Relaxed surfaces of Mg2MnIr5B2 (P4/mbm)

Miller indices refer to the conventional cell with roughly a = 9.5 Å, c = 2.9 Å. A slab's termination, or an adsorbate's site, needn't be the most stable one. Unless it was free, the lattice is the bulk crystal's, which may come from another functional.

A (001) slab (16 B, 40 Ir, 16 Mg and 8 Mn atoms), relaxed in r2SCAN with the first 40 atoms held:
80
Lattice="9.4145 0 0 0 9.4145 0 0 0 24.523" pbc="T T F"
Ir 4.707 0 5.996
Ir 1.98 0.617 6.035
Ir 8.798 1.98 6.035
Ir 4.09 2.726 6.035
Ir 6.688 4.09 6.035
Ir 0 4.707 5.996
Ir 2.726 5.324 6.035
Ir 5.324 6.688 6.035
Ir 0.617 7.434 6.035
Ir 7.434 8.798 6.035
B 3.523 1.184 7.265
Mg 6.377 1.67 7.254
Mg 1.67 3.037 7.254
B 8.23 3.523 7.265
B 1.184 5.892 7.265
Mg 7.744 6.377 7.254
Mg 3.037 7.744 7.254
B 5.892 8.23 7.265
Mn 0 0 7.389
Mn 4.707 4.707 7.389
Ir 4.707 0 8.825
Ir 2.028 0.665 8.825
Ir 8.749 2.028 8.825
Ir 4.042 2.679 8.825
Ir 6.735 4.042 8.825
Ir 0 4.707 8.825
Ir 2.679 5.373 8.825
Ir 5.373 6.735 8.825
Ir 0.665 7.387 8.825
Ir 7.387 8.749 8.825
Mn 0 0 10.282
B 3.53 1.177 10.281
Mg 6.374 1.667 10.281
Mg 1.667 3.041 10.281
B 8.237 3.53 10.281
Mn 4.707 4.707 10.282
B 1.177 5.884 10.281
Mg 7.748 6.374 10.281
Mg 3.041 7.748 10.281
B 5.884 8.237 10.281
Ir 2.033 0.668 11.737
Ir 8.746 2.033 11.737
Ir 4.039 2.674 11.737
Ir 6.741 4.039 11.737
Ir 2.674 5.375 11.737
Ir 5.375 6.741 11.737
Ir 0.668 7.381 11.737
Ir 7.381 8.746 11.737
Ir 4.707 0 11.755
Ir 0 4.707 11.755
Mn 0 0 13.17
B 3.529 1.178 13.195
Mg 6.365 1.658 13.174
Mg 1.658 3.049 13.174
B 8.236 3.529 13.195
Mn 4.707 4.707 13.17
B 1.178 5.885 13.195
Mg 7.756 6.365 13.174
Mg 3.049 7.756 13.174
B 5.885 8.236 13.195
Ir 4.707 0 14.737
Ir 2.01 0.662 14.683
Ir 8.752 2.01 14.683
Ir 4.045 2.697 14.683
Ir 6.718 4.045 14.683
Ir 0 4.707 14.737
Ir 2.697 5.369 14.683
Ir 5.369 6.718 14.683
Ir 0.662 7.404 14.683
Ir 7.404 8.752 14.683
B 3.505 1.202 15.944
B 8.212 3.505 15.944
B 1.202 5.909 15.944
B 5.909 8.212 15.944
Mg 6.371 1.664 16.007
Mg 1.664 3.043 16.007
Mg 7.751 6.371 16.007
Mg 3.043 7.751 16.007
Mn 0 0 16.198
Mn 4.707 4.707 16.198

A (001) slab with CO added as an adsorbate (16 B, 1 C, 40 Ir, 16 Mg, 8 Mn and 1 O atoms, net moment 0.5 μB), relaxed in r2SCAN with the first 40 atoms held:
82
Lattice="9.4145 0 0 0 9.4145 0 0 0 24.523" pbc="T T F"
Mn 0 0 5.812
Mn 4.707 4.707 5.812
Mg 6.37 1.662 6.001
Mg 1.662 3.044 6.001
Mg 7.752 6.37 6.001
Mg 3.044 7.752 6.001
B 3.508 1.199 6.067
B 8.216 3.508 6.067
B 1.199 5.906 6.067
B 5.906 8.216 6.067
Ir 4.707 0 7.286
Ir 2.013 0.662 7.327
Ir 8.753 2.013 7.327
Ir 4.046 2.694 7.327
Ir 6.72 4.046 7.327
Ir 0 4.707 7.286
Ir 2.694 5.369 7.327
Ir 5.369 6.72 7.327
Ir 0.662 7.402 7.327
Ir 7.402 8.753 7.327
Mn 0 0 8.824
B 3.53 1.177 8.823
Mg 6.374 1.667 8.823
Mg 1.667 3.041 8.823
B 8.237 3.53 8.823
Mn 4.707 4.707 8.824
B 1.177 5.884 8.823
Mg 7.748 6.374 8.823
Mg 3.041 7.748 8.823
B 5.884 8.237 8.823
Ir 4.707 0 10.282
Ir 2.029 0.668 10.282
Ir 8.746 2.029 10.282
Ir 4.039 2.678 10.282
Ir 6.736 4.039 10.282
Ir 0 4.707 10.282
Ir 2.678 5.375 10.282
Ir 5.375 6.736 10.282
Ir 0.668 7.385 10.282
Ir 7.385 8.746 10.282
Mn 0.002 0.001 11.741
Mn 4.705 4.709 11.736
B 3.539 1.161 11.756
Mg 6.379 1.666 11.759
Mg 1.669 3.037 11.765
B 8.248 3.544 11.752
B 1.161 5.875 11.754
Mg 7.749 6.374 11.76
Mg 3.038 7.749 11.763
B 5.874 8.248 11.75
Ir 2.037 0.667 13.211
Ir 8.763 2.04 13.162
Ir 4.049 2.669 13.155
Ir 6.742 4.041 13.158
Ir 0.001 4.709 13.171
Ir 2.67 5.371 13.163
Ir 5.369 6.743 13.165
Ir 0.673 7.387 13.167
Ir 7.374 8.745 13.156
Ir 4.711 9.412 13.17
Mn 9.394 0.005 14.627
Mn 4.692 4.696 14.606
B 3.517 1.174 14.719
Mg 6.388 1.665 14.745
B 8.223 3.513 14.734
B 1.162 5.913 14.739
Mg 7.753 6.381 14.748
B 5.891 8.22 14.745
Mg 1.66 3.021 14.767
Mg 3.025 7.755 14.761
Ir 4.09 2.707 15.948
Ir 6.676 4.096 15.948
Ir 2.711 5.331 15.95
Ir 4.71 0.008 15.99
Ir 8.765 1.993 15.977
Ir 9.408 4.706 15.996
Ir 5.32 6.659 15.952
Ir 0.605 7.435 15.986
Ir 7.428 8.781 15.963
Ir 1.956 0.612 16.095
C 1.892 0.615 17.943
O 1.875 0.636 19.095

A (001) slab (16 B, 40 Ir, 16 Mg and 8 Mn atoms), relaxed in r2SCAN with the first 40 atoms held:
80
Lattice="9.4145 0 0 0 9.4145 0 0 0 24.523" pbc="T T F"
Mn 0 0 5.812
Mn 4.707 4.707 5.812
Mg 6.37 1.662 6.001
Mg 1.662 3.044 6.001
Mg 7.752 6.37 6.001
Mg 3.044 7.752 6.001
B 3.508 1.199 6.067
B 8.216 3.508 6.067
B 1.199 5.906 6.067
B 5.906 8.216 6.067
Ir 4.707 0 7.286
Ir 2.013 0.662 7.327
Ir 8.753 2.013 7.327
Ir 4.046 2.694 7.327
Ir 6.72 4.046 7.327
Ir 0 4.707 7.286
Ir 2.694 5.369 7.327
Ir 5.369 6.72 7.327
Ir 0.662 7.402 7.327
Ir 7.402 8.753 7.327
Mn 0 0 8.824
B 3.53 1.177 8.823
Mg 6.374 1.667 8.823
Mg 1.667 3.041 8.823
B 8.237 3.53 8.823
Mn 4.707 4.707 8.824
B 1.177 5.884 8.823
Mg 7.748 6.374 8.823
Mg 3.041 7.748 8.823
B 5.884 8.237 8.823
Ir 4.707 0 10.282
Ir 2.029 0.668 10.282
Ir 8.746 2.029 10.282
Ir 4.039 2.678 10.282
Ir 6.736 4.039 10.282
Ir 0 4.707 10.282
Ir 2.678 5.375 10.282
Ir 5.375 6.736 10.282
Ir 0.668 7.385 10.282
Ir 7.385 8.746 10.282
Mn 9.413 0 11.736
Mn 4.706 4.706 11.736
B 3.542 1.162 11.753
Mg 6.375 1.668 11.761
Mg 1.668 3.039 11.761
B 8.25 3.544 11.753
B 1.164 5.872 11.753
Mg 7.747 6.374 11.761
Mg 3.04 7.746 11.761
B 5.87 8.249 11.752
Ir 2.036 0.662 13.163
Ir 8.75 2.038 13.163
Ir 4.043 2.669 13.163
Ir 6.744 4.043 13.164
Ir 0 4.707 13.172
Ir 2.67 5.371 13.163
Ir 5.371 6.742 13.164
Ir 0.664 7.378 13.163
Ir 7.376 8.748 13.163
Ir 4.708 9.413 13.172
Mn 9.408 0.003 14.608
Mn 4.704 4.702 14.607
B 3.518 1.181 14.743
B 8.228 3.524 14.742
B 1.186 5.899 14.744
B 5.891 8.222 14.743
Mg 6.379 1.67 14.758
Mg 1.671 3.034 14.756
Mg 7.745 6.376 14.755
Mg 3.039 7.743 14.753
Ir 1.976 0.609 15.964
Ir 8.799 1.983 15.964
Ir 4.088 2.724 15.962
Ir 6.684 4.094 15.963
Ir 0.005 4.708 16.006
Ir 2.731 5.323 15.962
Ir 5.32 6.676 15.964
Ir 0.617 7.444 15.964
Ir 7.435 8.792 15.964
Ir 4.71 9.413 16.006
